Relaxed structures: CaBiS2Cl

Films of CaBiS2Cl with (100) faces were cut to different thicknesses. Each has the bulk's composition, and bare surfaces. Indices refer to the conventional cell of the ordered crystal (C2/m). The in-plane lattice was held at the bulk's, and all atoms relaxed.

The (100) surface of CaBiS2Cl (C2/m), 6.6 Å film, relaxed in r2SCAN (VASP):
10
Lattice="9.9978 0 0 0 4.0123 0 0 0 18.9796" pbc="T T F"
Bi 6.981 0 6.695
S 4.714 0 7.565
Cl 1.05 0 7.85
S 7.802 2.006 8.162
Ca 0.306 2.006 9.49
Ca 5.305 2.006 9.49
S 2.809 2.006 10.818
Cl 9.56 0 11.129
S 5.897 0 11.415
Bi 3.63 0 12.285

The (100) surface of CaBiS2Cl (C2/m), 6.6 Å film, relaxed in PBEsol (GPAW):
10
Lattice="9.8474 0 0 0 3.9667 0 0 0 18.9796" pbc="T T F"
Bi 6.799 0 6.67
S 4.559 0 7.605
Cl 1.146 0 7.921
S 7.689 1.983 8.109
Ca 0.302 1.983 9.49
Ca 5.226 1.983 9.49
S 2.762 1.983 10.87
Cl 9.305 0 11.059
S 5.892 0 11.375
Bi 3.652 0 12.31

The (100) surface of CaBiS2Cl (C2/m), 13.2 Å film, relaxed in r2SCAN (VASP):
20
Lattice="9.9978 0 0 0 4.0123 0 0 0 25.5549" pbc="T T F"
Bi 7.376 0 7.004
S 4.945 0 7.346
Cl 0.883 0 7.844
S 7.802 2.006 8.635
Ca 5.075 2.006 9.312
Ca 0.455 2.006 9.607
S 2.863 2.006 10.927
Cl 9.504 0 11.229
S 5.848 0 11.294
Bi 3.596 0 12.585
Bi 7.321 2.006 12.97
Cl 1.413 2.006 14.326
S 5.069 2.006 14.261
S 8.054 0 14.628
Ca 0.464 0 15.948
Ca 5.842 0 16.243
S 3.115 0 16.92
Cl 0.036 2.006 17.711
S 5.972 2.006 18.209
Bi 3.541 2.006 18.551

The (100) surface of CaBiS2Cl (C2/m), 13.2 Å film, relaxed in PBEsol (GPAW):
20
Lattice="9.8474 0 0 0 3.9667 0 0 0 25.5549" pbc="T T F"
Bi 7.298 0 7.139
S 4.847 0 7.393
Cl 0.769 0 7.852
S 7.652 1.983 8.799
Ca 4.941 1.983 9.336
Ca 0.45 1.983 9.638
S 2.793 1.983 10.984
Cl 9.333 0 11.244
S 5.749 0 11.309
Bi 3.528 0 12.664
Bi 7.225 1.983 12.891
S 5.004 1.983 14.246
Cl 1.42 1.983 14.311
S 7.96 0 14.571
Ca 0.456 0 15.917
Ca 5.812 0 16.219
S 3.1 0 16.756
Cl 0.136 1.983 17.703
S 5.906 1.983 18.162
Bi 3.455 1.983 18.416

The (100) surface of CaBiS2Cl (C2/m), 19.7 Å film, relaxed in r2SCAN (VASP):
30
Lattice="9.9978 0 0 0 4.0123 0 0 0 32.1302" pbc="T T F"
Bi 7.351 0 6.881
S 4.935 0 7.287
Cl 0.886 0 7.771
S 7.816 2.006 8.499
Ca 5.121 2.006 9.259
Ca 0.438 2.006 9.522
S 2.861 2.006 10.81
S 5.882 0 11.231
Cl 9.519 0 11.179
Bi 3.603 0 12.443
Bi 7.383 2.006 13.016
S 5.036 2.006 14.151
Cl 1.48 2.006 14.427
S 8.06 0 14.693
Ca 0.613 0 16.065
Ca 5.612 0 16.065
S 3.163 0 17.438
Cl 9.744 2.006 17.703
S 6.188 2.006 17.98
Bi 3.841 2.006 19.114
Bi 7.621 0 19.687
S 5.341 0 20.899
Cl 1.704 0 20.952
S 8.362 2.006 21.32
Ca 0.788 2.006 22.608
Ca 6.102 2.006 22.871
S 3.407 2.006 23.631
Cl 0.339 0 24.359
S 6.289 0 24.843
Bi 3.873 0 25.249

The (100) surface of CaBiS2Cl (C2/m), 19.7 Å film, relaxed in PBEsol (GPAW):
30
Lattice="9.8474 0 0 0 3.9667 0 0 0 32.1302" pbc="T T F"
Bi 7.253 0 7.077
S 4.813 0 7.385
Cl 0.733 0 7.825
S 7.636 1.983 8.726
Ca 4.956 1.983 9.336
Ca 0.4 1.983 9.603
S 2.758 1.983 10.91
Cl 9.324 0 11.249
S 5.762 0 11.3
Bi 3.502 0 12.559
Bi 7.263 1.983 12.994
S 4.934 1.983 14.177
Cl 1.477 1.983 14.44
S 7.942 0 14.694
Ca 0.604 0 16.065
Ca 5.527 0 16.065
S 3.113 0 17.436
Cl 9.578 1.983 17.69
S 6.121 1.983 17.954
Bi 3.791 1.983 19.136
Bi 7.552 0 19.571
S 5.293 0 20.83
Cl 1.731 0 20.881
S 8.297 1.983 21.22
Ca 0.807 1.983 22.527
Ca 6.099 1.983 22.795
S 3.419 1.983 23.404
Cl 0.475 0 24.305
S 6.242 0 24.745
Bi 3.802 0 25.054
